Relaxed crystal structures

Zr4BN (Imma), relaxed in PBEsol:
{"group": "Imma", "cell": {"a": 6.564, "b": 6.671, "c": 9.368}, "sites": [["Zr", "8h", 0, 0.0177, 0.2469], ["Zr", "8i", 0.2471, 0.25, 0.0084], ["B", "4a", 0, 0, 0], ["N", "4c", 0.25, 0.25, 0.25]]}
